Relaxed point defects in Sr3Ga3Ge2TaO14 (P321)

Each is one defect in a periodic cell, named by the atoms that it adds and removes. Nearby atoms may have rearranged, and its site needn't be the most stable one. Unless it was free, the lattice is the bulk crystal's, which may come from another functional.

Sr in place of one O atom (Ga9Ge6O41Sr10Ta3, charge +4), loosely relaxed in r2SCAN:
69
Lattice="8.3958 0 -5.1176 -4.1979 7.271 -5.1176 4.1979 7.271 5.1176" pbc="T T T"
Ga 2.194 6.933 -7.882
Ga 5.231 5.656 -7.739
O 4.802 4.031 -6.857
O 0.994 8.195 -6.919
Sr 3.362 9.408 -6.838
O 6.724 9.53 -6.594
O 5.528 6.778 -6.274
O 2.922 6.505 -6.236
Sr 6.486 3.165 -5.253
Sr -0.583 7.079 -5.222
Ta 8.315 0.074 -5.144
Sr 2.317 4.053 -5.123
Sr 7.712 7.258 -5.044
Sr 6.48 11.485 -5.023
Ta 4.211 6.89 -4.844
Sr 1.799 10.643 -4.422
O 8.42 9.803 -4.284
O 4.132 2.403 -4.169
O 2.9 8.167 -4.049
O -2.738 7.689 -3.885
O 5.572 7.881 -3.895
O 7.081 1.057 -3.849
O 4.136 5.364 -3.792
O -0.462 9.581 -3.813
O 7.96 13.127 -3.757
O 5.204 13.189 -3.665
O 9.041 3.268 -3.569
O 4.428 10.541 -3.594
O 6.88 5.051 -3.527
O -1.617 5.161 -3.537
O 1.023 6.101 -3.515
O 9.459 6.086 -3.516
O 2.619 12.677 -3.465
O 0.533 3.373 -3.445
Ga -2.258 9.27 -3.249
Ge 8.483 4.823 -2.79
Ge 4.127 12.091 -2.759
Ge -0.047 4.906 -2.728
Ga 2.111 7.281 -2.576
Ga 10.468 7.337 -2.564
Ga 5.15 9.128 -2.616
Ga 1.073 1.848 -2.523
Ge 8.379 9.834 -2.541
Ge 4.24 2.289 -2.445
Ga 5.411 5.312 -2.393
Ge 0.015 9.695 -2.048
O 6.737 9.7 -1.857
O 0.972 11.141 -1.857
O 9.295 8.509 -1.737
O 2.662 2.279 -1.601
O 5.218 3.603 -1.646
O 1.005 8.35 -1.534
O 3.044 6.329 -1.321
O 11.255 6.375 -1.185
O 4.069 8.833 -1.178
O -0.145 1.66 -1.13
O 8.351 4.457 -1.094
O 5.756 6.555 -1.126
O 1.379 13.904 -1.116
O -0.081 4.956 -0.996
O 4.263 12.071 -1.036
Sr 2.254 4.39 -0.181
Ta 4.243 7.272 -0.012
Sr 7.788 7.332 0.023
Sr 2.526 10.362 0.07
O 4.096 5.551 1.075
O 2.935 8.135 1.171
O 5.639 7.913 1.257
Ga 5.193 5.658 2.541

Sr in place of one O atom (Ga9Ge6O41Sr10Ta3, charge +3, atomic moments summing to 0.7 μB), loosely relaxed in r2SCAN:
69
Lattice="8.3958 0 -5.1176 -4.1979 7.271 -5.1176 4.1979 7.271 5.1176" pbc="T T T"
Ga 2.118 7.229 -7.759
Ga 5.208 5.649 -7.547
Ga 5.333 9.007 -7.493
O 0.883 8.363 -6.848
O 4.688 4.071 -6.693
O 6.928 9.806 -6.705
O 5.587 7.117 -6.491
O 2.925 6.542 -6.251
O 4.114 9.264 -6.042
Sr 5.398 11.42 -5.471
Sr 6.479 3.126 -5.172
Sr -0.739 7.219 -5.181
Ta 8.302 0.207 -5.057
Sr 2.394 4.309 -5.134
Sr 7.745 7.328 -5.132
Sr 1.938 10.358 -5.055
Ta 4.086 7.52 -5.028
O 4.036 2.498 -4.189
O -0.197 9.502 -4.217
O 8.607 9.638 -4.056
O -2.814 8.161 -4.005
O 6.982 1.089 -3.941
O 5.65 7.916 -3.886
O 2.773 8.347 -3.874
O 3.833 5.916 -3.824
O 2.772 12.4 -3.739
O 8.086 13.276 -3.658
O 0.507 3.293 -3.565
O 6.613 5.1 -3.648
O 0.898 6.023 -3.562
O 5.204 13.338 -3.577
O -1.75 5.022 -3.493
O 9.208 6.259 -3.39
O 4.871 10.616 -3.332
O 8.989 3.431 -3.245
Ge -0.114 4.788 -2.764
Ge 8.166 4.942 -2.812
Ge 4.203 12.14 -2.699
Ga 5.097 5.449 -2.589
Ga 2.074 7.123 -2.638
Ge 4.065 2.363 -2.46
Ga 5.321 9.034 -2.479
Ge 0.084 9.612 -2.517
Ga 10.49 7.285 -2.443
Ge 8.455 9.766 -2.329
O 1.167 10.984 -2.096
O 2.473 2.089 -1.701
O 4.625 3.879 -1.707
O 0.895 8.266 -1.695
O 6.877 9.439 -1.579
O 9.476 8.556 -1.523
O -0.275 1.58 -1.263
O 2.787 6.233 -1.17
O 5.67 6.412 -1.12
O 4.187 8.654 -1.106
O 1.223 13.653 -1.065
O -0.132 4.81 -1.027
O 11.108 6.26 -1.019
O 4.129 12.153 -0.979
Sr -0.012 11.643 -0.165
Sr 2.247 3.971 -0.013
Ta 4.119 6.99 -0.02
Sr 7.694 7.491 0.036
Sr 2.725 10.151 -0.032
O 4.015 5.395 1.13
O 3.02 8.048 1.274
O 5.614 7.527 1.41
Ga 5.423 5.63 2.33
Ga 5.112 8.975 2.442

Sr in place of one Ga atom (Ga8Ge6O42Sr10Ta3, charge -1), loosely relaxed in r2SCAN:
69
Lattice="8.3958 0 -5.1176 -4.1979 7.271 -5.1176 4.1979 7.271 5.1176" pbc="T T T"
Ga 5.202 9.143 -7.786
Ga 2.213 7.312 -7.675
Ga 5.162 5.451 -7.598
O 6.655 9.857 -6.902
O 0.966 8.395 -6.783
O 4.628 3.963 -6.602
O 3.927 8.822 -6.552
O 5.715 6.728 -6.396
O 2.922 6.344 -6.279
Sr 6.612 3.129 -5.156
Sr -0.624 7.299 -5.176
Ta 4.23 7.39 -5.173
Sr 2.431 10.477 -5.226
Sr 2.355 4.224 -5.105
Sr 7.754 7.202 -5.069
Sr 6.647 11.524 -5.076
O 4.163 2.418 -4.178
O 3.176 8.544 -4.143
O 0.11 9.65 -4.053
O 7.061 0.993 -3.993
O -2.702 8.025 -4.019
O 8.32 9.791 -4.047
O 3.959 5.833 -3.894
O 5.725 7.911 -3.941
O 8.187 13.078 -3.843
O 0.733 5.924 -3.749
O 8.83 3.386 -3.611
O 0.577 3.22 -3.55
O 6.764 5.143 -3.53
O 9.382 6.121 -3.478
O 2.668 12.303 -3.506
O 5.222 13.411 -3.46
O -1.782 4.722 -3.376
O 4.976 10.655 -3.437
Ge -0.093 4.71 -2.803
Ge 8.349 4.866 -2.75
Ge 4.254 12.11 -2.717
Ga 5.196 5.517 -2.557
Sr 2.163 7.262 -2.56
Ga 5.233 9.031 -2.56
Ga 1.154 12.77 -2.518
Ge 4.206 2.403 -2.449
Ge 8.329 9.729 -2.322
Ge -0.039 9.806 -2.317
O 4.893 3.872 -1.737
O 2.62 2.225 -1.647
O 9.411 8.475 -1.648
O 0.665 11.257 -1.554
O 6.764 9.387 -1.534
O 0.728 8.573 -1.345
O -0.172 1.606 -1.218
O 11.285 6.372 -1.157
O 3.991 8.645 -1.245
O 0.044 4.846 -1.068
O 5.777 6.556 -1.148
O 1.475 13.923 -1.143
O 8.415 4.844 -1.018
O 3.188 5.96 -1.001
O 4.133 12.046 -0.997
Ta -0.004 0.046 -0.005
Ta 4.261 7.089 0.049
Sr 7.833 7.28 0.009
Sr 2.377 10.229 -0.013
Sr 2.44 4.033 0.121
O 2.954 8.121 1.164
O 4.045 5.593 1.347
O 5.734 7.728 1.306
Ga 5.262 8.996 2.543
Ga 2.135 7.273 2.558

Sr in place of one Ta atom (Ga9Ge6O42Sr10Ta2, charge -3), loosely relaxed in r2SCAN:
69
Lattice="8.3958 0 -5.1176 -4.1979 7.271 -5.1176 4.1979 7.271 5.1176" pbc="T T T"
Sr 4.201 7.27 -10.221
Ga 5.245 5.647 -7.685
Ga 2.272 7.176 -7.689
Ga 5.081 8.99 -7.688
O 4.926 3.916 -6.73
O 0.93 8.318 -6.732
O 6.741 9.585 -6.733
O 2.788 6.437 -6.066
O 5.627 6.467 -6.066
O 4.184 8.912 -6.065
Sr 6.64 3.092 -5.117
Sr 2.426 4.183 -5.077
Sr -0.638 7.25 -5.118
Sr 7.761 7.276 -5.078
Sr 2.415 10.356 -5.083
Sr 6.601 11.473 -5.114
Ta 4.199 7.271 -5.02
O 4.211 2.392 -4.123
O -0.028 9.703 -4.123
O 8.42 9.72 -4.123
O 4.008 5.655 -3.833
O 5.695 7.914 -3.832
O 2.893 8.247 -3.834
O 0.679 3.329 -3.496
O 9.136 3.372 -3.5
O -1.646 4.947 -3.497
O 6.864 5.017 -3.497
O 0.915 6.092 -3.496
O 9.378 6.192 -3.499
O 4.818 10.706 -3.497
O 2.546 12.296 -3.502
O 5.109 13.496 -3.499
O 7.303 1.324 -3.422
O -2.499 7.56 -3.421
O 7.798 12.932 -3.42
Ge -0.025 4.761 -2.739
Ge 8.487 4.868 -2.739
Ge 4.136 12.187 -2.741
Ga 5.291 5.416 -2.568
Ga 2.047 7.256 -2.568
Ga 5.262 9.145 -2.568
Ge 4.221 2.354 -2.382
Ge -0.069 9.714 -2.381
Ge 8.448 9.749 -2.382
O 2.575 2.308 -1.645
O 4.89 3.842 -1.639
O 9.31 8.344 -1.647
O 0.885 8.39 -1.638
O 6.824 9.585 -1.64
O 0.716 11.162 -1.645
O 2.911 6.292 -1.293
O 5.695 6.644 -1.292
O 3.994 8.879 -1.294
O -0.004 4.833 -1
O 8.418 4.854 -1
O 4.186 12.129 -1.002
Ta 4.201 7.272 -0.106
Sr 2.447 4.229 -0.024
Sr 7.709 7.275 -0.021
Sr 2.443 10.312 -0.019
O 4.195 5.636 0.948
O 2.787 8.092 0.949
O 5.617 8.087 0.948
Ga 5.068 5.561 2.581
Ga 2.286 7.376 2.584
Ga 5.249 8.877 2.584
O 3.116 5.952 3.434
O 5.885 6.991 3.434
O 3.601 8.869 3.436

Sr in place of one Ta atom (Ga9Ge6O42Sr10Ta2, charge -2, atomic moments summing to 0.9 μB), loosely relaxed in r2SCAN:
69
Lattice="8.3958 0 -5.1176 -4.1979 7.271 -5.1176 4.1979 7.271 5.1176" pbc="T T T"
Sr 4.204 7.273 -10.221
Ga 5.259 5.633 -7.678
Ga 2.252 7.17 -7.679
Ga 5.099 9.008 -7.679
O 4.91 3.925 -6.739
O 0.946 8.328 -6.744
O 6.746 9.567 -6.738
O 2.803 6.417 -6.086
O 5.637 6.491 -6.087
O 4.157 8.906 -6.092
Sr 6.616 3.128 -5.117
Sr 2.42 4.174 -5.073
Sr -0.595 7.253 -5.118
Sr 7.771 7.277 -5.071
Sr 2.412 10.366 -5.077
Sr 6.582 11.438 -5.116
Ta 4.199 7.268 -5.017
O 4.215 2.397 -4.126
O -0.025 9.695 -4.124
O 8.413 9.723 -4.125
O 4.021 5.654 -3.844
O 5.688 7.927 -3.845
O 2.89 8.237 -3.844
O 0.66 3.322 -3.491
O 9.124 3.366 -3.506
O -1.643 4.96 -3.504
O 6.866 5.032 -3.497
O 0.929 6.083 -3.498
O 9.394 6.179 -3.491
O 4.8 10.701 -3.497
O 2.546 12.32 -3.492
O 5.119 13.489 -3.507
O 7.308 1.303 -3.44
O -2.513 7.567 -3.443
O 7.815 12.947 -3.441
Ge -0.026 4.767 -2.737
Ge 8.483 4.863 -2.737
Ge 4.142 12.188 -2.737
Ga 5.292 5.413 -2.565
Ga 2.047 7.254 -2.566
Ga 5.26 9.148 -2.566
Ge 4.221 2.361 -2.386
Ge -0.061 9.708 -2.384
Ge 8.44 9.747 -2.386
O 2.579 2.292 -1.641
O 4.885 3.845 -1.637
O 0.892 8.389 -1.636
O 9.318 8.356 -1.643
O 6.821 9.58 -1.638
O 0.703 11.163 -1.641
O 2.91 6.294 -1.286
O 5.691 6.642 -1.286
O 3.999 8.878 -1.285
O -0.01 4.832 -0.999
O 8.421 4.847 -0.999
O 4.188 12.139 -1
Ta 4.198 7.271 -0.108
Sr 2.444 4.221 -0.027
Sr 7.714 7.276 -0.027
Sr 2.439 10.317 -0.023
O 4.17 5.64 0.967
O 2.802 8.11 0.969
O 5.623 8.06 0.972
Ga 5.071 5.541 2.573
Ga 2.264 7.375 2.576
Ga 5.254 8.899 2.574
O 3.115 5.972 3.46
O 5.867 6.976 3.46
O 3.616 8.863 3.463

Ga in place of one O atom (Ga10Ge6O41Sr9Ta3, charge +1), loosely relaxed in r2SCAN:
69
Lattice="8.3958 0 -5.1176 -4.1979 7.271 -5.1176 4.1979 7.271 5.1176" pbc="T T T"
Ga 5.242 5.506 -7.786
Ga 1.99 7.234 -7.738
Ga 5.169 9.075 -7.693
O 4.883 3.947 -6.826
O 0.931 8.476 -6.774
O 6.714 9.286 -6.674
O 2.85 6.353 -6.38
O 5.661 6.585 -6.354
O 3.982 8.84 -6.285
Sr 2.377 4.179 -5.175
Sr -0.705 7.218 -5.151
Ta 4.201 7.195 -5.219
Sr 6.668 11.396 -5.156
Sr 6.72 3.204 -5.125
Sr 7.787 7.193 -5.118
Sr 2.141 9.854 -4.921
O 8.419 9.691 -4.217
O 4.304 2.667 -4.091
O 4.013 5.588 -4.056
O -0.159 9.588 -4.081
O 6.922 0.878 -4.038
O 8.148 12.948 -3.956
O 5.665 7.735 -3.885
O -2.849 7.856 -3.905
O 3.033 8.059 -3.835
O 0.57 3.358 -3.559
O -1.593 5.109 -3.606
O 6.936 5.154 -3.558
O 9.493 6.077 -3.609
O 8.981 3.353 -3.504
O 0.978 6.144 -3.515
O 4.977 10.617 -3.5
O 4.9 13.412 -3.5
O 2.469 11.578 -2.94
Ge -0.02 4.851 -2.801
Ga 5.331 5.676 -2.819
Ge 4.182 11.986 -2.672
Ga 1.093 1.876 -2.566
Ge 8.491 4.886 -2.574
Ga 5.333 9.012 -2.605
Ga 2.112 7.21 -2.517
Ge 8.469 9.753 -2.493
Ga 0.971 12.614 -2.477
Ge 4.276 2.623 -2.358
Ge -0.126 9.609 -2.341
O 2.644 2.433 -1.671
O 9.471 8.498 -1.713
O 6.9 9.474 -1.671
O 5.028 4.088 -1.634
O 1.026 8.448 -1.628
O 0.253 11.164 -1.568
O 11.282 6.321 -1.259
O 5.749 6.738 -1.298
O -0.096 1.602 -1.198
O 3.007 6.376 -1.167
O 4.144 8.917 -1.198
O 1.423 13.835 -1.196
O 0.018 4.866 -1.069
O 4.325 12.163 -0.953
Ga 6.586 5.27 -0.396
Sr 2.401 10.43 -0.169
Ta 12.527 7.277 -0.039
Ta 4.214 7.399 0.028
Sr 2.365 4.274 0.058
Sr 7.988 7.818 0.09
O 4.274 5.691 1.078
O 5.748 8.004 1.165
O 2.95 8.252 1.173
Ga 2.107 7.262 2.492

Ga in place of one O atom (Ga10Ge6O41Sr9Ta3, charge +3), loosely relaxed in r2SCAN:
69
Lattice="8.3958 0 -5.1176 -4.1979 7.271 -5.1176 4.1979 7.271 5.1176" pbc="T T T"
Ga 5.176 9.222 -7.752
Ga 5.315 5.406 -7.666
Ga 2.143 7.179 -7.688
O 6.787 9.712 -6.933
O 4.78 3.875 -6.756
O 0.921 8.221 -6.744
O 5.772 6.547 -6.26
O 4.159 8.842 -6.263
O 2.973 6.308 -6.247
Sr 8.034 7.388 -5.271
Ta 4.275 7.251 -5.244
Sr 6.512 3.042 -5.076
Sr 2.41 4.078 -5.113
Sr 2.51 10.412 -5.075
Sr 6.643 11.499 -5.114
Sr -0.619 7.226 -5.041
O 8.433 9.714 -4.162
O 0.129 9.751 -4.206
O 4.153 2.298 -4.115
O -2.724 8.126 -4.007
O 7.124 0.935 -3.868
O 5.892 7.874 -3.902
O 8.331 13.022 -3.909
O 4.504 5.601 -3.816
O 3.204 8.136 -3.84
O 4.711 10.583 -3.562
O 0.615 3.355 -3.458
O 8.586 3.436 -3.461
O -1.508 5.145 -3.494
O 1.107 6.11 -3.463
O 9.498 6.057 -3.513
O 2.658 12.459 -3.494
O 5.315 13.257 -3.52
Ga 6.235 6.24 -3.085
Ge 0.066 4.86 -2.685
Ge 8.274 5.027 -2.684
Ge 4.224 12.092 -2.724
Ga 2.15 7.372 -2.563
Ga 5.136 9.067 -2.619
Ga 10.495 7.271 -2.49
Ge 0.044 9.836 -2.485
Ga 1.059 1.845 -2.435
Ge 4.21 2.269 -2.382
Ge 8.335 9.67 -2.429
Ga 4.214 5.285 -1.994
O 5.044 3.718 -1.737
O 1.036 8.549 -1.708
O 6.718 9.488 -1.687
O 2.62 2.374 -1.587
O 9.267 8.36 -1.643
O 0.681 11.264 -1.633
O 5.558 6.49 -1.317
O 1.485 14.078 -1.263
O -0.277 1.629 -1.202
O 2.847 6.193 -1.229
O 11.375 6.341 -1.194
O 3.953 8.734 -1.24
O 8.448 4.901 -0.96
O 4.254 12.056 -0.993
O -0.004 4.886 -0.95
Ta 0.02 0.049 0.016
Sr 2.435 10.436 0.004
Sr 7.806 7.209 0.08
Ta 4.22 7.371 0.147
Sr 2.207 4.091 0.256
O 4.114 5.681 1.111
O 5.643 8.024 1.193
O 2.832 8.17 1.164
Ga 5.282 5.549 2.567

Ga in place of one O atom (Ga10Ge6O41Sr9Ta3, charge +5), loosely relaxed in r2SCAN:
69
Lattice="8.3958 0 -5.1176 -4.1979 7.271 -5.1176 4.1979 7.271 5.1176" pbc="T T T"
Ta 4.114 7.267 -10.141
Ga 5.358 5.361 -7.699
Ga 2.162 7.254 -7.619
Ga 5.322 9.019 -7.628
O 6.915 9.474 -6.801
O 4.862 3.808 -6.743
O 0.909 8.282 -6.738
O 5.759 6.646 -6.436
O 2.97 6.279 -6.266
O 4.102 8.809 -6.28
Sr 7.925 7.384 -5.441
Ta 4.31 7.127 -5.224
Sr 2.361 4.043 -5.088
Sr -0.637 7.215 -5.071
Sr 6.672 11.421 -5.076
Sr 2.444 10.332 -5.005
Sr 6.57 3.329 -4.911
O 4.202 2.338 -4.164
O 0.092 9.717 -4.176
O 8.463 9.802 -4.22
O 4.359 5.533 -4.068
O -2.797 8.126 -4.084
O 7.058 0.974 -3.912
O 5.854 7.926 -3.928
O 8.353 12.975 -3.94
O 3.263 8.157 -3.803
O 4.675 10.667 -3.58
O -1.477 5.094 -3.497
O 1.108 6.059 -3.483
O 0.599 3.255 -3.411
O 8.966 3.419 -3.368
O 7.6 5.888 -3.41
O 2.672 12.528 -3.417
O 5.381 13.263 -3.433
Ga 4.819 9.068 -2.785
Ge 0.099 4.794 -2.686
Ge 4.24 12.133 -2.664
Ga 2.194 7.254 -2.588
Ga 6.934 7.411 -2.487
Ge 8.325 9.74 -2.509
Ga 1.063 1.715 -2.392
Ge 4.263 2.35 -2.426
Ge 8.398 4.73 -2.403
Ge 0.112 9.789 -2.447
Ga 4.7 5.45 -2.285
O 8.886 8.047 -2.001
O 5.252 3.758 -1.885
O 6.689 9.312 -1.853
O 1.167 8.522 -1.724
O 2.658 2.346 -1.638
O 0.668 11.275 -1.631
O 3.177 6.143 -1.4
O 5.823 6.579 -1.262
O 11.205 6.327 -1.161
O 4.004 8.758 -1.185
O 0.091 4.888 -0.944
O 4.23 12.055 -0.939
O 8.445 4.871 -0.735
Sr 2.464 10.389 -0.007
Sr 2.428 4.056 0.081
Ta 4.19 7.316 0.112
Sr 7.879 7.226 0.374
O 4.131 5.622 1.08
O 2.673 7.976 1.079
O 5.595 7.989 1.167
Ga 5.254 5.567 2.561
Ga 2.354 7.718 2.868
O 5.503 7.002 3.739
O 3.618 8.867 3.747

Ga in place of one O atom (Ga10Ge6O41Sr9Ta3, charge -1), loosely relaxed in r2SCAN:
69
Lattice="8.3958 0 -5.1176 -4.1979 7.271 -5.1176 4.1979 7.271 5.1176" pbc="T T T"
Ga 2.189 7.265 -7.726
Ga 5.058 5.454 -7.618
Ga 5.332 8.867 -7.602
O 4.626 3.81 -6.794
O 6.959 9.337 -6.752
O 3.209 6.171 -6.653
O 5.671 6.941 -6.668
O 1.091 8.367 -6.692
O 3.983 8.812 -6.272
Sr 7.969 7.315 -5.43
Sr 6.558 2.867 -5.34
Sr 2.443 4.014 -5.3
Sr 6.625 11.435 -5.287
Ta 4.184 7.212 -5.154
Sr -0.614 7.289 -5.098
Sr 2.53 10.421 -5.12
O 8.415 9.628 -4.251
O 2.93 6.113 -4.126
O -2.711 8.01 -4.088
O 0.139 9.636 -4.121
O 8.314 12.882 -4.087
O 7.155 0.915 -3.975
O 4.273 2.485 -4.007
Ga 5.944 5.48 -3.952
O 5.808 7.694 -4.009
O 3.383 8.492 -3.683
O 9.317 6.093 -3.568
O 5.124 13.473 -3.474
O 0.831 3.551 -3.423
O 5.059 10.72 -3.431
O 2.63 12.203 -3.394
O 9.14 3.311 -3.274
O -1.696 4.796 -3.298
O 0.479 6.523 -2.976
Ge 8.209 4.814 -2.818
Ga 2.241 7.255 -2.705
Ga 5.135 8.976 -2.728
Ge 4.265 12.134 -2.682
Ge -0.065 4.868 -2.601
Ga 1.107 1.94 -2.503
Ge 8.361 9.565 -2.523
Ge 0.142 9.669 -2.397
Ge 4.236 2.369 -2.271
Ga 4.74 5.481 -2.018
O 6.796 9.184 -1.764
O 9.43 8.396 -1.692
O 1.357 8.605 -1.638
O 0.539 11.224 -1.621
O 2.652 2.087 -1.51
O -0.167 1.533 -1.29
O 4.668 3.777 -1.275
O 3.109 6.333 -1.279
O 11.282 6.342 -1.19
O 1.53 13.855 -1.213
O 4.228 8.925 -1.084
O 8.404 4.902 -1.046
O 0.037 4.636 -0.879
O 4.288 12.171 -0.942
O 5.692 6.397 -0.687
Sr 7.834 7.248 -0.06
Ta 0.058 14.5 -0.054
Sr 2.395 10.41 -0.041
Ta 4.281 7.429 0.131
Sr 2.387 4.121 0.164
O 2.855 8.278 1.188
O 5.726 8.056 1.265
O 3.885 5.828 1.365
Ga 5.234 5.469 2.548
Ga 2.136 7.154 2.474

Ga in place of one O atom (Ga10Ge6O41Sr9Ta3, charge -3), loosely relaxed in r2SCAN:
69
Lattice="8.3958 0 -5.1176 -4.1979 7.271 -5.1176 4.1979 7.271 5.1176" pbc="T T T"
Ga 5.181 5.485 -7.69
Ga 2.098 7.519 -7.644
Ga 5.434 9.004 -7.516
Ga 3.249 9.59 -6.899
O 4.822 3.882 -6.787
O 7.035 9.217 -6.538
O 5.545 6.636 -6.336
O 2.793 6.384 -6.222
Ta 4.006 7.653 -5.335
Sr 6.476 11.472 -5.173
Sr 6.541 3.066 -5.121
Sr 2.424 4.281 -5.075
Sr 7.677 7.129 -5.083
Sr -0.634 7.165 -5.046
Sr 2.016 10.712 -4.585
O 6.782 0.673 -4.388
O 4.184 2.649 -4.186
O 8.486 9.668 -4.174
O 5.537 8.101 -4.1
O -0.12 9.489 -4.084
O -2.808 7.948 -3.97
O 8.278 12.896 -4.035
O 2.758 8.355 -3.94
O 3.831 5.965 -3.702
O 0.395 3.277 -3.596
O 6.794 5.141 -3.573
O 9.27 5.976 -3.576
O -1.626 5.112 -3.505
O 1.019 5.981 -3.489
O 4.596 10.674 -3.46
O 5.46 13.248 -3.389
O 2.705 12.7 -3.345
O 9.824 3.541 -3.018
Ge -0.049 4.773 -2.742
Ga 2.339 7.067 -2.673
Ge 8.342 4.597 -2.568
Ga 5.244 5.479 -2.615
Ga 10.383 7.045 -2.589
Ga 5.167 9.113 -2.624
Ge 4.253 12.22 -2.624
Ge 4.088 2.494 -2.446
Ge 0.12 9.474 -2.35
Ge 8.396 9.665 -2.447
O 4.508 0.82 -2.021
O 0.969 10.995 -1.877
O 2.432 2.596 -1.805
O 1.106 8.182 -1.651
O 9.356 8.364 -1.684
O 6.759 9.591 -1.746
O 4.814 3.892 -1.608
O -0.175 1.621 -1.19
O 5.739 6.602 -1.213
O 4.052 8.771 -1.215
O 1.541 14.007 -1.214
O 2.934 6.264 -1.114
O -0.076 4.734 -1.01
O 8.692 5.373 -1.004
O 4.214 12.069 -0.894
Ta 4.267 7.178 -0.021
Sr 2.467 10.225 0.027
Sr 2.362 4.21 0.053
Sr 7.903 7.318 0.19
O 4.298 5.483 1.027
O 2.961 8.009 1.238
O 5.678 7.969 1.153
Ga 5.159 9.058 2.518
Ga 5.149 5.542 2.662
O 3.242 6.142 3.6
Ta 4.199 7.277 5.093

Ga in place of one O atom (Ga10Ge6O41Sr9Ta3, charge +2, atomic moments summing to 0.8 μB), loosely relaxed in r2SCAN:
69
Lattice="8.3958 0 -5.1176 -4.1979 7.271 -5.1176 4.1979 7.271 5.1176" pbc="T T T"
Ga 5.255 5.57 -7.804
Ga 2.048 7.232 -7.784
Ga 5.216 9.059 -7.634
O 4.845 3.994 -6.852
O 0.88 8.442 -6.862
O 6.782 9.348 -6.654
O 2.766 6.418 -6.286
O 5.666 6.569 -6.292
O 4.045 8.819 -6.222
Sr 6.64 3.235 -5.156
Sr 2.318 4.188 -5.2
Ta 4.2 7.149 -5.183
Sr -0.732 7.179 -5.173
Ta 8.319 0.058 -5.133
Sr 7.791 7.224 -5.095
Sr 6.759 11.396 -5.147
Sr 2.059 9.668 -5.01
O 8.437 9.706 -4.215
O 4.234 2.685 -4.137
O -0.177 9.518 -4.08
O 6.971 0.985 -4.007
O 3.977 5.568 -4.01
O 8.055 13.028 -3.863
O -2.835 7.794 -3.818
O 5.679 7.614 -3.742
O 3.136 8.109 -3.732
O 0.531 3.362 -3.558
O -1.582 5.133 -3.596
O 1.01 6.123 -3.557
O 4.878 10.593 -3.604
O 2.51 12.152 -3.59
O 5.035 13.409 -3.614
O 6.896 5.141 -3.539
O 9.443 6.101 -3.533
O 9.002 3.369 -3.394
Ge 4.173 12.047 -2.851
Ge -0.01 4.873 -2.784
Ga 5.31 5.744 -2.763
Ge 8.433 4.898 -2.589
Ga 5.241 9.033 -2.641
Ga 1.092 1.906 -2.543
Ga 2.154 7.157 -2.521
Ge 8.44 9.78 -2.485
Ga 0.986 12.691 -2.528
Ge 4.26 2.636 -2.405
Ge -0.052 9.574 -2.345
O 2.643 2.484 -1.675
O 9.44 8.531 -1.679
O 6.843 9.509 -1.721
O 0.547 11.111 -1.653
O 5.073 4.055 -1.632
O 1.046 8.371 -1.622
O 3.103 6.318 -1.21
O 11.275 6.344 -1.206
O 1.386 13.833 -1.163
O -0.076 1.653 -1.146
O 0.037 4.902 -1.053
O 5.869 6.565 -1.081
O 4.203 8.854 -1.131
O 4.122 12.085 -1.123
Ga 6.756 5.008 -0.554
Sr 2.442 10.355 -0.051
Sr 2.336 4.256 0.076
Ta 4.22 7.334 0.084
Sr 7.901 7.812 0.093
O 4.089 5.677 1.163
O 2.929 8.209 1.191
O 5.712 7.945 1.268
Ga 2.087 7.284 2.546

Ga in place of one O atom (Ga10Ge6O41Sr9Ta3, charge +4, atomic moments summing to 0.7 μB), loosely relaxed in r2SCAN:
69
Lattice="8.3958 0 -5.1176 -4.1979 7.271 -5.1176 4.1979 7.271 5.1176" pbc="T T T"
Ta 4.14 7.278 -10.111
Ga 5.343 5.329 -7.674
Ga 5.285 9.151 -7.675
Ga 2.167 7.255 -7.619
O 0.893 8.267 -6.751
O 6.908 9.489 -6.822
O 4.86 3.769 -6.723
O 2.953 6.27 -6.264
O 5.768 6.526 -6.342
O 4.119 8.761 -6.311
Sr 7.906 7.376 -5.425
Ta 4.303 7.122 -5.224
Sr 2.367 4.027 -5.098
Sr -0.638 7.232 -5.064
Sr 2.539 10.421 -5.135
Sr 6.644 11.431 -5.079
Sr 6.637 3.431 -4.802
O 4.17 2.326 -4.153
O 0.132 9.724 -4.186
O 8.453 9.794 -4.207
O 4.286 5.534 -4.041
O -2.775 8.105 -4.042
O 7.061 0.98 -3.905
O 5.817 7.933 -3.935
O 8.344 12.977 -3.907
O 3.249 8.179 -3.804
O 4.683 10.673 -3.576
O -1.489 5.087 -3.485
O 1.101 6.061 -3.501
O 0.602 3.258 -3.412
O 8.917 3.438 -3.436
O 7.476 5.832 -3.427
O 2.672 12.529 -3.427
O 5.382 13.262 -3.431
Ga 4.8 9.066 -2.781
Ge 0.099 4.798 -2.693
Ge 4.235 12.137 -2.664
Ge 8.86 5.029 -2.574
Ga 2.184 7.26 -2.602
Ga 6.897 7.342 -2.513
Ge 8.328 9.699 -2.494
Ge 0.117 9.784 -2.458
Ga 1.034 1.705 -2.39
Ge 4.207 2.323 -2.417
Ga 4.677 5.448 -2.274
Ga 10.753 7.658 -2.24
O 8.896 8.014 -1.998
O 6.69 9.259 -1.855
O 5.094 3.751 -1.803
O 1.147 8.505 -1.719
O 2.617 2.287 -1.604
O 0.687 11.261 -1.632
O 3.154 6.173 -1.387
O 5.774 6.587 -1.246
O 4.002 8.79 -1.166
O 11.27 6.312 -1.127
O 0.119 4.904 -0.955
O 8.479 4.878 -0.886
O 4.22 12.054 -0.938
Sr 2.447 10.387 0.006
Sr 2.457 4.056 0.074
Ta 4.189 7.327 0.115
Sr 7.891 7.185 0.329
O 4.128 5.64 1.097
O 2.69 8.004 1.1
O 5.603 7.986 1.174
Ga 5.256 5.561 2.573
O 5.527 6.974 3.765
O 3.619 8.842 3.761
